Relaxed structures from a DFT study of interstitial C in GaAlAs2 (P-4m2)

They can include metastable forms and reference structures, such as a clean host or a free molecule. Learned potentials proposed many of the starting structures, and made any amorphous part.

A periodic cell (Al24As48CGa24, charge +1, atomic moments summing to 0.5 μB), relaxed in r2SCAN:
97
Lattice="8.0284 0 -11.3381 4.0142 12.0426 -5.6691 8.0284 4.0142 11.3381" pbc="T T T"
As 10.024 8.025 -12.75
As 10.008 12.043 -12.755
As 14.043 12.034 -11.959
Ga 12.042 8.032 -11.361
Ga 8.027 8.024 -11.319
Ga 11.741 12.017 -11.058
As 7.977 2.028 -9.958
As 8.024 6.011 -9.909
As 12.048 6.033 -9.918
As 8.016 10.034 -9.904
As 12.002 9.949 -9.807
As 16.083 14.133 -9.814
Al 10.051 1.885 -8.708
Al 6.018 2.024 -8.491
Al 10.037 5.936 -8.508
Al 9.978 9.98 -8.442
Al 14.043 10.036 -8.433
As 10.035 3.861 -7.132
As 6.011 4.019 -7.081
As 10.016 7.947 -7.081
As 6.014 8.023 -7.096
As 14.046 8.019 -7.055
As 6.014 12.044 -7.081
As 10.043 12.042 -7.107
As 14.045 12.052 -7.055
Ga 8.03 4.002 -5.696
Ga 12.027 4.018 -5.69
Ga 8.017 7.984 -5.677
Ga 12.018 8.031 -5.66
Ga 8.048 12.04 -5.695
Ga 12.022 12.045 -5.655
Ga 4.022 4.007 -5.636
Ga 16.061 12.049 -5.641
As 12.021 6.018 -4.257
As 3.942 10.021 -4.306
As 8.072 10.016 -4.303
As 4.009 2 -4.226
As 8.002 2.07 -4.159
As 4.006 6.024 -4.235
As 8.027 5.999 -4.245
As 12.023 10.041 -4.238
As 16.051 10.039 -4.238
As 12.033 14.054 -4.238
As 16.051 14.062 -4.23
Al 6.001 10.165 -3.043
Al 10.032 2.021 -2.765
Al 5.977 2.055 -2.777
Al 10.028 6.026 -2.83
Al 14.026 6.029 -2.84
Al 6.017 6.104 -2.835
Al 10.021 10.025 -2.821
Al 18.055 10.037 -2.83
Al 14.037 10.05 -2.838
Al 18.054 14.035 -2.822
Al 14.041 14.051 -2.827
C 6.018 12.047 -2.417
As 6.014 8.187 -1.464
As 1.995 4.019 -1.424
As 10.027 4.041 -1.388
As 14.036 4.043 -1.408
As 6.017 4.095 -1.412
As 10.035 8.028 -1.408
As 14.027 8.043 -1.438
As 14.055 12.046 -1.413
As 10.05 12.053 -1.42
Ga 8.012 4.032 0.021
Ga 12.039 4.025 0.021
Ga 16.034 4.026 -0.01
Ga 4.009 4.052 -0.02
Ga 8.011 8.045 -0.026
Ga 12.044 8.025 0.01
Ga 16.034 8.05 -0.026
Ga 12.065 12.048 0.016
Ga 8.318 12.063 0.279
As 4.077 2.027 1.356
As 8.019 6.049 1.421
As 12.034 6.025 1.444
As 12.04 10.033 1.427
As 12.039 14.058 1.429
As 8.046 9.974 1.514
Al 6.019 2.034 2.844
Al 6.02 6.035 2.838
Al 10.024 6.031 2.846
Al 14.047 10.033 2.835
Al 14.04 14.053 2.846
Al 10.075 10.012 2.89
Al 10.078 14.076 2.893
As 10.016 4.016 4.249
As 6.017 4.03 4.256
As 10.045 8.014 4.287
As 10.024 12.041 4.257
Ga 8.02 4.025 5.681
Ga 12.008 4.013 5.682
Ga 8.031 8.026 5.695
Ga 12.033 12.015 5.653
As 8.014 6.02 7.109
Al 10.023 6.02 8.515

A periodic cell (Al12As24CGa12, atomic moments summing to 1 μB), relaxed in r2SCAN:
49
Lattice="-4.0142 -8.0284 -5.6691 4.0142 -8.0284 5.6691 -8.0284 4.0142 5.6691" pbc="T T T"
Al -5.974 -5.787 -2.988
Al -2.015 -10.077 -2.846
Al -2.016 -6.043 -2.808
As -5.42 -7.608 -1.52
As -2.012 -12.055 -1.397
As -1.861 -8.067 -1.415
As -6.061 -3.968 -1.406
As -2.057 -4.043 -1.396
Ga -4.006 -12.069 0.037
Ga -8.067 -4.102 0.018
Ga -4.056 -4.038 -0.008
Ga -0.109 -3.976 0.104
Ga -0.043 -0.034 0.065
Ga -3.724 -8.011 0.154
As 0.056 -13.988 1.349
As -0.003 -10.035 1.44
As -8.03 -6.169 1.353
As -8.064 -2.086 1.429
As -4.109 -2.064 1.415
As -4.028 -10.059 1.451
As -3.973 -5.989 1.484
As -0.007 -6.028 1.461
As -0.144 -1.984 1.584
Al -6.035 -6.055 2.809
Al -6.053 -10.069 2.867
Al 1.987 -10.069 2.872
Al -2.015 -10.012 2.86
Al -1.986 -6.051 2.899
Al 1.961 -6.069 2.92
Al -6.083 -2.037 2.867
Al -2.266 -2.09 2.999
As -5.994 -8.036 4.224
As -5.972 -4.059 4.249
As -6.064 -12.081 4.284
As 1.969 -8.078 4.305
As -2.018 -8.047 4.287
As -2 -4.103 4.323
C -2.82 -0.764 4.304
As -6.181 -0.038 4.296
Ga -7.986 -7.98 5.627
Ga -4.159 -0.247 5.649
Ga -4.026 -8.092 5.7
Ga -0.02 -8.072 5.721
Ga -4.005 -4.104 5.728
Ga -7.927 -4.013 5.702
As -4.033 -6.101 7.135
As -0.03 -6.055 7.137
As -4.08 -2.136 7.194
Al -2.04 -6.067 8.567

A periodic cell (Al12As24CGa12, charge -1, atomic moments summing to 0.5 μB), relaxed in r2SCAN:
49
Lattice="-4.0142 -8.0284 -5.6691 4.0142 -8.0284 5.6691 -8.0284 4.0142 5.6691" pbc="T T T"
Al -6.01 -5.975 -2.845
C -2.045 -11.984 -2.576
As -2 -8.207 -1.482
As -6.003 -7.987 -1.462
As -2.018 -4.026 -1.486
As -6.002 -3.943 -1.471
As -2.042 -12.605 -0.763
Ga -0.068 -15.937 -0.07
Ga -8.014 -3.949 -0.071
Ga -7.998 -7.995 -0.038
Ga -3.996 -7.986 -0.035
Ga -4.001 -3.961 -0.027
Ga -0.052 -3.982 -0.017
Ga 0.048 -11.957 0.215
Ga -4.117 -11.946 0.213
As -0.075 -6.043 1.295
As -7.977 -5.949 1.314
As -0.064 -1.912 1.29
As -4.005 -5.977 1.394
As -8.026 -1.988 1.407
As -3.987 -1.933 1.369
As 0.066 -14.049 1.499
As -4.059 -9.889 1.504
As 0.033 -9.908 1.48
Al -10.05 -6.133 2.607
Al -1.999 -9.939 2.838
Al -6.03 -5.992 2.791
Al -1.986 -5.992 2.807
Al -5.997 -1.958 2.792
Al -1.982 -1.96 2.793
Al -6.082 -9.956 2.863
Al -9.995 -2.108 2.88
As 1.999 -7.877 4.112
As -6.049 -11.987 4.223
As -5.999 -3.983 4.185
As -1.939 -3.976 4.212
As -6.102 -7.959 4.276
As -2.026 -7.959 4.262
As -6.043 0.005 4.264
Ga 0.038 -7.92 5.625
Ga -8.031 -4.028 5.582
Ga -3.968 -4.005 5.596
Ga -4.057 -7.997 5.665
As -3.963 -2.007 6.987
As -4.021 -5.986 7.069
As -0.068 -6.014 7.192
Al -6.044 -1.802 8.237
Al -5.991 -5.964 8.536
Al -2.063 -6.017 8.554

A periodic cell (Al24As48CGa24, charge -1, atomic moments summing to 0.5 μB), relaxed in r2SCAN:
97
Lattice="8.0284 0 -11.3381 4.0142 12.0426 -5.6691 8.0284 4.0142 11.3381" pbc="T T T"
As 10.013 8.037 -12.749
As 14.032 12.04 -12.747
As 9.971 12.059 -12.723
Ga 12.019 8.033 -11.333
Ga 12.01 12.052 -11.339
Ga 8.09 12.077 -11.112
As 8.014 2.009 -9.896
As 12.032 6.033 -9.893
As 8.004 6.061 -9.927
As 12.038 10.04 -9.91
As 16.041 14.051 -9.905
As 8.072 9.982 -9.809
Al 10.021 2.005 -8.49
Al 10.01 6.024 -8.503
Al 6.013 10.026 -8.469
Al 14.047 10.033 -8.505
Al 10.063 9.986 -8.448
As 6.012 4.025 -7.084
As 10.03 4.018 -7.083
As 6.01 8.021 -7.061
As 14.044 8.031 -7.078
As 10.014 12.032 -7.098
As 14.038 12.036 -7.09
As 6.01 12.052 -7.076
As 10.043 7.996 -7.041
Ga 8.018 4.02 -5.661
Ga 12.057 4.011 -5.675
Ga 12.013 12.02 -5.689
Ga 16.057 12 -5.672
Ga 8.019 12.058 -5.66
Ga 8.018 8.027 -5.646
Ga 12.049 8.008 -5.636
As 11.98 14.025 -4.307
As 16.102 14.016 -4.305
As 8.018 2.018 -4.234
As 4.034 2.099 -4.157
As 3.985 6.022 -4.246
As 8.015 6.022 -4.223
As 12.037 6.004 -4.224
As 12.038 10.03 -4.247
As 16.051 10.013 -4.25
As 3.982 10.055 -4.242
As 8.02 10.05 -4.24
Al 14.04 14.236 -3.022
Al 5.996 10.053 -2.852
Al 1.997 2.034 -2.792
Al 6.036 2.035 -2.788
Al 10.025 2.011 -2.82
Al 5.99 6.026 -2.839
Al 10.027 6.013 -2.816
Al 14.021 6.032 -2.788
Al 10.033 10.047 -2.838
Al 14.05 10.049 -2.832
Al 18.042 10.041 -2.823
Al 18.034 14.061 -2.816
As 5.973 8.052 -1.451
As 14.038 12.124 -1.54
As 1.988 4.038 -1.381
As 6.005 4.043 -1.405
As 10.027 4.015 -1.395
As 14.049 3.995 -1.432
As 10.021 8.043 -1.431
As 14.042 8.055 -1.421
As 10.031 12.05 -1.414
Ga 7.981 8.066 -0.053
Ga 4.001 4.026 0.023
Ga 7.999 4.034 0.012
Ga 12.064 4.016 0.004
Ga 16.035 4.024 0.003
Ga 16.028 8.04 0.028
Ga 12.05 8.071 -0.025
Ga 8.024 12.047 0.007
Ga 12.08 12.085 -0.037
Ga 15.99 12.087 -0.038
As 4.003 2.022 1.447
As 7.968 6.088 1.355
As 12.09 6.072 1.353
As 8.025 10.037 1.421
As 12.043 10.068 1.404
As 11.982 13.996 1.528
Al 10.031 5.924 2.655
Al 6.027 2.011 2.845
Al 6.028 6.03 2.842
Al 14.025 6.027 2.845
Al 10.043 9.957 2.825
Al 14.036 10.043 2.834
Al 9.989 13.982 2.89
C 10.018 4.079 3.102
As 10.039 7.898 4.201
As 6.061 4.024 4.27
As 10.016 11.96 4.254
As 10.025 3.427 4.907
Ga 8.046 8.02 5.647
Ga 12.018 8.035 5.654
Ga 12.017 12.046 5.682
Ga 7.937 4.042 5.889
As 7.993 6.101 7.176

A periodic cell (Al12As24CGa12, charge +1, atomic moments summing to 0.5 μB), relaxed in r2SCAN:
49
Lattice="-4.0142 -8.0284 -5.6691 4.0142 -8.0284 5.6691 -8.0284 4.0142 5.6691" pbc="T T T"
Al -6.004 -6.043 -2.822
As -6 -8.077 -1.466
As -1.924 -4.009 -1.457
As -1.897 -8.077 -1.448
As -6.011 -4.028 -1.435
As -1.986 -12.03 -1.347
Ga -3.94 -8.117 -0.123
Ga -8.064 -3.961 -0.102
Ga -3.941 -3.974 -0.112
Ga -12.008 -4.013 0.032
Ga -4.016 -12.037 0.062
Ga -0.064 -12.024 0.179
Ga -0.054 -8.039 0.174
As -8.184 -6.058 1.155
As -3.812 -6.049 1.185
As -4.017 -9.99 1.448
As -3.993 -2.075 1.428
As 0.061 -2.03 1.422
As 0.033 -14.08 1.482
As 0.001 -6.001 1.512
As -7.988 -2.101 1.468
As -0.023 -10.025 1.572
Al -6.005 -6.041 2.047
Al -9.972 -6.068 2.844
Al -1.967 -2.053 2.81
Al -2.047 -10.014 2.909
Al 2.042 -10.001 2.893
Al -6.009 -9.806 2.877
Al -2.029 -6.017 2.906
Al 2.009 -6.011 2.925
Al -5.984 -2.242 2.866
Al -9.992 -2.031 2.863
C -5.971 -6.011 3.921
As -6.047 -11.919 4.197
As -6.036 -0.141 4.191
As -2.026 -8.017 4.316
As 2.016 -8.024 4.319
As -2.001 -4.005 4.294
As -5.994 -7.819 4.57
As -5.98 -4.207 4.567
Ga -4.033 -0.111 5.548
Ga -0.006 -8.048 5.725
Ga -7.989 -0.033 5.694
Ga -3.906 -8.03 5.873
Ga -3.885 -3.982 5.853
As 0.012 -6.033 7.129
As -3.952 -5.998 7.215
As -4.011 -1.928 7.174
Al -1.956 -6.025 8.579

A periodic cell (Al12As24CGa12, charge +1, atomic moments summing to 0.5 μB), relaxed in r2SCAN:
49
Lattice="-4.0142 -8.0284 -5.6691 4.0142 -8.0284 5.6691 -8.0284 4.0142 5.6691" pbc="T T T"
Al -5.965 -6.049 -2.846
As -1.98 -12.163 -1.542
As -5.972 -8.046 -1.431
As -5.995 -4.046 -1.439
As -1.971 -4.042 -1.42
As -1.857 -8.041 -1.324
Ga -3.947 -8.073 -0.029
Ga -7.957 -8.043 0.013
Ga -7.991 -4.043 -0.005
Ga -4.005 -4.009 -0.01
As 0.068 -14.029 1.437
As 0.05 -10.159 1.418
As -3.938 -10.083 1.365
C 0.708 -6.672 1.384
As -4.134 -6.053 1.357
As -8.041 -6.043 1.413
As -0.571 -5.399 1.433
As -7.99 -2.052 1.426
As -3.991 -2.019 1.409
As 0.048 -1.831 1.471
Al -5.911 -10.073 2.811
Al -1.964 -10.089 2.802
Al -6.067 -6.075 2.828
Al -5.995 -2.043 2.833
Al -1.999 -2.004 2.82
Al -9.981 -6.025 2.888
Al -9.962 -2.066 2.862
Al -2.358 -6.071 2.982
As -5.966 -12.064 4.224
As -5.97 -8.077 4.226
As -1.976 -8.095 4.238
As 2.066 -8.097 4.249
As -5.931 -4.061 4.211
As -1.954 -4.025 4.237
As -5.936 -0.018 4.232
Ga -7.941 0.406 5.524
Ga -8.005 -8.098 5.602
Ga 0.091 -4.077 5.628
Ga -7.96 -11.95 5.651
Ga -3.986 -8.085 5.68
Ga 0.053 -8.04 5.652
Ga -3.965 -4.045 5.678
Ga -7.814 -4.124 5.775
As -3.952 -6.064 7.077
As 0.063 -6.051 7.072
As -3.874 -2.037 7.055
Al -5.912 -2.203 8.357
Al -5.97 -6.064 8.476
Al -1.936 -6.038 8.48

A periodic cell (Al12As24CGa12, atomic moments summing to 1 μB), relaxed in r2SCAN:
49
Lattice="-4.0142 -8.0284 -5.6691 4.0142 -8.0284 5.6691 -8.0284 4.0142 5.6691" pbc="T T T"
C -4.024 -6.006 -3.112
Al -2.036 -9.953 -2.83
Al -5.881 -6.012 -2.553
Al -2.168 -6 -2.555
As -2.08 -11.985 -1.503
As -6.05 -8.074 -1.278
As -1.982 -8.068 -1.296
As -6.066 -3.953 -1.267
As -1.982 -3.94 -1.291
Ga -3.975 -12.063 0.068
Ga -4.009 -8.061 0.081
Ga 0.023 -8.058 0.088
Ga -8.066 -8.043 0.081
Ga -8.093 -3.964 0.103
Ga -4.012 -3.959 0.08
Ga 0.021 -3.982 0.086
As -0.07 -14.055 0.705
As 0.002 -10.102 1.45
As -3.985 -6.003 1.439
As -3.983 -10.061 1.49
As -8.047 -6.004 1.461
As -0.005 -6.023 1.465
As -8.218 -1.984 1.549
As -4.063 -1.991 1.532
As -0.038 -1.954 1.469
Al -6.014 -10.047 2.849
Al -5.996 -5.969 2.813
Al -1.99 -10.055 2.913
Al -2.007 -6.031 2.894
Al 1.991 -6.035 2.865
Al -6.124 -2.002 2.897
Al -2.037 -1.986 2.916
As -5.968 -12.095 4.189
As 1.927 -8.107 4.165
As -5.951 -7.984 4.172
As -1.991 -8.038 4.318
As -6.027 -4.019 4.294
As -1.975 -4.017 4.296
As -6.03 0.008 4.292
Ga -8.033 -7.821 5.415
Ga -4.029 -8.05 5.725
Ga 0.036 -8.044 5.743
Ga -3.999 -4.019 5.693
As -3.959 -6.03 7.11
As -4.028 -2.031 7.148
As 0.2 -6.041 7.164
Al -5.999 -6.098 8.478
Al -1.891 -6.067 8.473
Ga -4.033 -4.239 11.099

A periodic cell (Al12As24CGa12, charge +2), relaxed in HSE06:
49
Lattice="-4.0142 -8.0284 -5.6691 4.0142 -8.0284 5.6691 -8.0284 4.0142 5.6691" pbc="T T T"
C -4.036 -6.005 -3.371
Al -5.906 -6.017 -2.7
Al -2.205 -6.003 -2.488
As -2.037 -12.05 -1.441
As -6.03 -8.056 -1.381
As -6.042 -3.982 -1.366
As -2.024 -8.102 -1.324
As -2.02 -3.907 -1.323
Ga -4.022 -12.045 0.041
Ga 0.017 -7.994 0.037
Ga -8.086 -4.028 -0.008
Ga 0.008 -4.032 0.045
Ga -4.05 -8.068 0.058
Ga -4.049 -3.961 0.052
As -8.062 -6.03 1.379
As -3.985 -6.009 1.39
As -8.351 -2.001 1.395
As -4.014 -10.059 1.465
As 0.012 -9.99 1.478
As -0.011 -6.018 1.464
As -4.139 -1.992 1.48
As -0.043 -2.046 1.491
Al -6.017 -5.947 2.724
Al -6.064 -10.046 2.772
Al -10.028 -6 2.822
Al -2.024 -10.039 2.877
Al -2.028 -6.026 2.864
Al -6.192 -2.003 2.852
Al -2.101 -2 2.867
As -5.965 -12.121 4.1
As -5.952 -7.967 4.098
As 1.969 -8.022 4.217
As -6.063 -4.019 4.22
As -1.99 -4.013 4.244
As -6.076 0.006 4.222
As -1.999 -8.036 4.27
Ga -7.976 -7.592 5.37
Ga -7.993 3.556 5.358
Ga -4.036 -8.014 5.642
Ga -4.022 -4.019 5.615
Ga -4.059 -0.012 5.632
Ga -0.005 -8.046 5.711
As -7.322 -10.042 6.369
As -3.977 -6.022 7.041
As -4.031 -2.019 7.033
As 0.167 -6.034 7.091
Al -1.921 -6.103 8.383
Al -5.954 -6.028 8.473
Al -5.987 -2.004 8.471

A periodic cell (Al12As24CGa12, charge +1, net moment 1 μB), relaxed in HSE06:
49
Lattice="-4.0142 -8.0284 -5.6691 4.0142 -8.0284 5.6691 -8.0284 4.0142 5.6691" pbc="T T T"
Al -5.999 -6.022 -2.912
C -2.018 -8.021 -2.476
As -2.017 -11.828 -1.504
As -6.026 -8.052 -1.518
As -2.01 -4.205 -1.539
As -6.001 -4.033 -1.505
As -2.011 -8.032 -0.683
Ga -7.999 -4.018 -0.092
Ga -3.998 -4.043 -0.094
Ga -4.33 -8.099 0.219
As -0.042 -14.027 1.281
As -7.992 -6.03 1.307
As -7.955 -1.992 1.278
As -4.002 -2.045 1.342
As -0.078 -2.05 1.265
As 0.029 -10.074 1.436
As -4.032 -5.984 1.425
As -4.062 -10.143 1.493
As 0.043 -5.903 1.483
Al -10.01 -2.141 2.543
Al -10.082 -5.874 2.55
Al -1.999 -10.029 2.82
Al -6.067 -6.023 2.816
Al -2.006 -6.019 2.826
Al -6.007 -2.001 2.751
Al -2.008 -2.048 2.761
Al -6.082 -10.071 2.857
As -6.033 -12.082 4.217
As -6.024 -8.024 4.198
As -1.984 -8.025 4.198
As 1.999 -8.02 4.152
As -6.005 -3.996 4.191
As -2.022 -4.01 4.215
As -6.012 -0.007 4.155
Ga -8.038 -0.039 5.538
Ga -8.046 -7.975 5.575
Ga -3.997 -7.995 5.592
Ga 0.028 -8.044 5.616
Ga 0.006 -4.02 5.603
Ga -4.02 -0.018 5.588
Ga -4.013 -4.012 5.654
Ga -7.72 -3.948 5.905
As -4.013 -6.028 7.048
As 0.024 -6.03 7.019
As -4.022 -1.991 7.051
Al -1.988 -6.02 8.431
Al -5.981 -6.096 8.505
Al -5.973 -1.895 8.529
Ga -4.054 -4.021 11.257

A periodic cell (Al12As24CGa12, net moment 2 μB), relaxed in HSE06:
49
Lattice="-4.0142 -8.0284 -5.6691 4.0142 -8.0284 5.6691 -8.0284 4.0142 5.6691" pbc="T T T"
Al -5.996 -6.016 -2.911
C -2.013 -8.035 -2.565
As -2.017 -11.829 -1.522
As -5.986 -8.047 -1.515
As -2.002 -4.232 -1.533
As -5.998 -4.021 -1.504
As -2.013 -8.113 -0.718
Ga -4.001 -12.006 -0.062
Ga -7.992 -4.025 -0.081
Ga -3.991 -4.04 -0.081
Ga -4.252 -8.02 0.213
As -0.059 -14.009 1.261
As -7.977 -6.06 1.286
As -0.069 -2.073 1.258
As -7.975 -1.984 1.276
As -4 -2.031 1.352
As -4.072 -10.092 1.486
As 0.066 -10.09 1.477
As -4.065 -5.944 1.474
As 0.051 -5.934 1.482
Al -10.054 -5.872 2.532
Al -10.045 -2.166 2.544
Al -1.995 -10.025 2.804
Al -6.084 -5.999 2.837
Al -2.005 -5.999 2.816
Al -6.022 -2.008 2.75
Al -1.99 -2.041 2.762
Al -6.077 -10.072 2.859
As -6.036 -12.083 4.23
As -6.033 -8.021 4.202
As -1.982 -8.013 4.186
As 1.999 -8.029 4.154
As -6.047 -3.985 4.223
As -2.024 -4.001 4.223
As -6.006 -0.012 4.155
Ga -8.037 -0.07 5.545
Ga -8.064 -7.957 5.579
Ga -3.994 -7.994 5.584
Ga 0.024 -8.031 5.618
Ga 3.966 -8.043 5.604
Ga -3.987 -0.034 5.564
Ga -4.031 -4.014 5.652
Ga -7.809 -3.991 5.906
As 0.025 -6.008 7.017
As -4.013 -6.032 7.056
As -4.022 -1.995 7.052
Al -1.984 -6.018 8.434
Al -5.971 -6.128 8.535
Al -5.978 -1.899 8.534

A periodic cell (Al12As24CGa12, charge -1, net moment 1 μB), relaxed in HSE06:
49
Lattice="-4.0142 -8.0284 -5.6691 4.0142 -8.0284 5.6691 -8.0284 4.0142 5.6691" pbc="T T T"
Ga -4.044 -7.911 -5.432
C -4.055 -6.66 -3.886
Al -2.293 -6.301 -2.954
Al -2.076 -10.08 -2.903
Al -5.773 -6.351 -2.893
As -2.025 -4.152 -1.569
As -2.042 -12.067 -1.533
As -6.023 -4.217 -1.511
As -6.072 -8.221 -1.37
As -2.004 -8.138 -1.406
Ga -8.006 -4.072 -0.056
Ga -4.004 -4.06 -0.115
Ga -0.062 -4.022 -0.08
Ga -4.024 -8.15 -0.003
As 0.049 -9.819 1.32
As -3.968 -6.062 1.316
As -3.978 -10.142 1.433
As -8.063 -6.074 1.39
As 0.008 -5.961 1.406
As -8.175 -2.092 1.403
As -4.047 -2.088 1.378
As -0.062 -2.058 1.358
As -0.032 -12.742 1.62
Al -5.978 -5.995 2.69
Al -1.921 -10.194 2.785
Al -6.012 -10.132 2.812
Al -2.012 -6.137 2.808
Al -2.031 -2.143 2.819
Al -6.091 -2.035 2.756
As -5.885 -8.006 4.035
As -2.003 -8.166 4.214
As -1.976 -4.144 4.236
As -6 -4.029 4.173
As -6.044 -0.04 4.201
As -6.089 -12.065 4.31
As 2.057 -8.077 4.291
Ga -7.936 -7.628 5.242
Ga 0.005 -8.085 5.649
Ga -4 -4.096 5.632
Ga -8.004 -3.859 5.596
Ga -4.017 -8.106 5.655
Ga 0.05 -4.116 5.685
Ga -4.067 -0.082 5.678
As -3.979 -6.089 7.075
As 0.118 -6.115 7.123
As -4.019 -2.1 7.076
Al -6.006 -6.062 8.479
Al -1.955 -6.027 8.507
Al -6.011 -2.097 8.497

A periodic cell (Al12As24CGa12, charge -2), relaxed in HSE06:
49
Lattice="-4.0142 -8.0284 -5.6691 4.0142 -8.0284 5.6691 -8.0284 4.0142 5.6691" pbc="T T T"
Ga -4.066 -7.927 -5.441
C -4.052 -6.761 -3.874
Al -5.751 -6.318 -2.983
Al -2.34 -6.219 -3.034
Al -2.076 -10.027 -2.884
As -2.058 -12.046 -1.568
As -6.027 -4.238 -1.491
As -1.989 -4.164 -1.507
As -6.069 -8.172 -1.381
As -1.998 -8.058 -1.427
Ga -3.995 -4.054 -0.102
Ga -4.011 -8.139 -0.021
Ga -7.994 -4.06 -0.031
Ga -0.062 -4.01 -0.027
As 0.064 -9.827 1.314
As -3.967 -6.06 1.328
As -3.964 -10.141 1.42
As -8.07 -6.076 1.401
As 0.016 -5.973 1.416
As -8.171 -2.069 1.409
As -4.047 -2.079 1.389
As -0.058 -2.054 1.385
As -0.01 -12.739 1.637
Al -5.981 -6.005 2.697
Al -1.892 -10.255 2.759
Al -5.995 -10.135 2.809
Al -2.008 -6.146 2.815
Al -2.033 -2.114 2.837
Al -6.091 -2.022 2.767
As -5.916 -8.014 4.045
As -2.007 -8.195 4.19
As -1.983 -4.138 4.233
As -6.003 -4.029 4.174
As -6.047 -0.033 4.223
As -6.079 -12.069 4.308
As 2.051 -8.099 4.271
Ga -7.986 -7.671 5.269
Ga -4.02 -8.108 5.64
Ga -0.002 -8.092 5.632
Ga -4.004 -4.099 5.637
Ga -8.018 -3.866 5.597
Ga 0.055 -4.114 5.671
Ga -4.049 -0.083 5.679
As -3.986 -6.097 7.077
As 0.105 -6.116 7.1
As -4.015 -2.103 7.084
Al -6.018 -6.116 8.485
Al -1.953 -6.03 8.506
Al -6.011 -2.1 8.503

A periodic cell (Al12As24CGa12, charge +4), relaxed in HSE06:
49
Lattice="-4.0142 -8.0284 -5.6691 4.0142 -8.0284 5.6691 -8.0284 4.0142 5.6691" pbc="T T T"
Al -2.328 -10.4 -2.908
Al -6.068 -5.969 -2.902
As -6.047 -8.017 -1.534
As -1.942 -7.934 -1.519
As -6.027 -4.003 -1.473
As -2.051 -12.184 -1.386
As -2.059 -4.042 -1.449
Ga -8.054 -3.686 -0.208
Ga -0.058 -4.042 -0.069
Ga -4.06 -3.986 -0.037
Ga -4.364 -8.082 0.204
As -0.125 -2 1.28
As -0.062 -14.046 1.352
As -3.993 -10.12 1.392
As -0.025 -10.075 1.402
As -4.032 -5.995 1.376
As -0.057 -5.988 1.385
As -4.041 -2 1.369
As -7.988 -1.868 1.365
As -8.043 -5.611 1.685
Al -10.051 -1.802 2.583
Al -5.991 -9.99 2.813
Al -2.01 -9.988 2.819
Al 1.952 -6.096 2.805
Al -2.033 -6.04 2.827
Al -2.059 -2.053 2.769
Al -6.009 -1.954 2.783
Al -5.858 -5.965 3.004
C -9.013 -4.804 2.961
As -6.057 -12.014 4.189
As 1.977 -8.078 4.203
As -6.014 -8.024 4.244
As -1.997 -8.015 4.214
As -2.017 -4.016 4.197
As -6.099 0.058 4.191
As -5.92 -3.906 4.259
Ga -4.077 -0.357 5.39
Ga -8.028 -8.016 5.617
Ga -0.003 -8.034 5.631
Ga -3.979 -7.895 5.608
Ga -0.066 -4.088 5.641
Ga -3.936 -3.984 5.69
Ga -7.747 -4.023 5.81
As -0.025 -6.053 7.053
As -4.021 -5.974 7.09
As -4.016 -1.983 7.139
Al -1.996 -5.976 8.448
Al -6.03 -6.045 8.471
Ga -4.045 -3.967 11.253

A periodic cell (Al12As24CGa12, charge +3, net moment 1 μB), relaxed in HSE06:
49
Lattice="-4.0142 -8.0284 -5.6691 4.0142 -8.0284 5.6691 -8.0284 4.0142 5.6691" pbc="T T T"
Al -2.28 -10.217 -2.998
Al -6.046 -5.991 -2.929
As -6.024 -8.031 -1.552
As -2.026 -4.284 -1.545
As -6.02 -4.037 -1.486
As -2.013 -12.033 -1.412
As -1.888 -8.174 -1
Ga -8.041 -3.807 -0.166
Ga -4.009 -4.046 -0.091
Ga -4.266 -8.03 0.128
As -0.152 -2.065 1.23
As -0.037 -14.103 1.331
As -4.031 -2.034 1.322
As -7.95 -1.844 1.272
As -4.002 -10.077 1.403
As -4.104 -5.978 1.417
As -0.031 -5.99 1.443
As 0.023 -10.131 1.467
As -8.189 -5.281 1.851
Al -9.973 -2.262 2.528
Al -2.058 -2.063 2.74
Al -6.011 -1.963 2.737
Al -5.99 -9.979 2.826
Al -2.01 -10.023 2.831
Al -2.061 -6.023 2.82
Al 1.976 -6.028 2.84
C -9.451 -4.255 2.893
Al -5.993 -5.916 2.99
As -6.055 -12.003 4.18
As 1.98 -8.094 4.163
As -6.023 -7.985 4.227
As -1.995 -8.011 4.188
As -2.016 -4.005 4.205
As -6.079 0.05 4.158
As -5.936 -3.878 4.285
Ga -4.052 -0.362 5.351
Ga -8.001 -8.043 5.642
Ga 0.003 -8.041 5.606
Ga -3.982 -7.869 5.59
Ga -0.035 -4.03 5.629
Ga -8.088 -0.105 5.56
Ga -3.943 -3.953 5.704
Ga -7.702 -4.051 5.912
As -0.002 -6.039 7.011
As -4.011 -5.957 7.081
As -4.012 -1.941 7.142
Al -1.975 -5.958 8.43
Al -5.981 -6.156 8.515
Ga -4.061 -4.019 11.231

A periodic cell (Al12As24CGa12, charge +2), relaxed in DD-RSH-CAM:
49
Lattice="-4.0142 -8.0284 -5.6691 4.0142 -8.0284 5.6691 -8.0284 4.0142 5.6691" pbc="T T T"
C -4.033 -6.008 -3.369
Al -5.901 -6.018 -2.704
Al -2.207 -6.005 -2.484
As -2.037 -12.056 -1.443
As -6.026 -8.057 -1.388
As -6.042 -3.981 -1.376
As -2.025 -8.106 -1.327
As -2.015 -3.906 -1.327
Ga -4.024 -12.043 0.039
Ga 0.017 -7.994 0.039
Ga -8.084 -4.03 -0.006
Ga -4.049 -3.956 0.049
Ga -4.051 -8.073 0.062
Ga 0.009 -4.033 0.051
As -8.064 -6.034 1.389
As -3.979 -6.005 1.387
As -8.361 -1.999 1.398
As -4.017 -10.064 1.477
As 0.015 -9.991 1.483
As -0.014 -6.021 1.476
As -4.149 -1.994 1.493
As -0.044 -2.039 1.495
Al -6.012 -5.948 2.718
Al -6.069 -10.047 2.776
Al -10.032 -6.004 2.825
Al -2.021 -10.038 2.875
Al -2.031 -6.027 2.868
Al -6.204 -2.004 2.855
Al -2.102 -1.999 2.863
As -5.961 -12.122 4.096
As -5.951 -7.965 4.09
As 1.965 -8.015 4.211
As -6.063 -4.023 4.214
As -1.993 -4.01 4.237
As -6.082 0.011 4.213
As -1.995 -8.039 4.267
Ga -7.975 -7.6 5.374
Ga -7.994 3.568 5.361
Ga -4.036 -8.013 5.641
Ga -4.023 -4.023 5.615
Ga -4.061 -0.009 5.626
Ga -0.003 -8.051 5.713
As -7.317 -10.041 6.37
As -4.029 -2.016 7.031
As -3.977 -6.024 7.05
As 0.177 -6.032 7.09
Al -1.913 -6.1 8.378
Al -5.954 -6.024 8.476
Al -5.983 -2.003 8.468
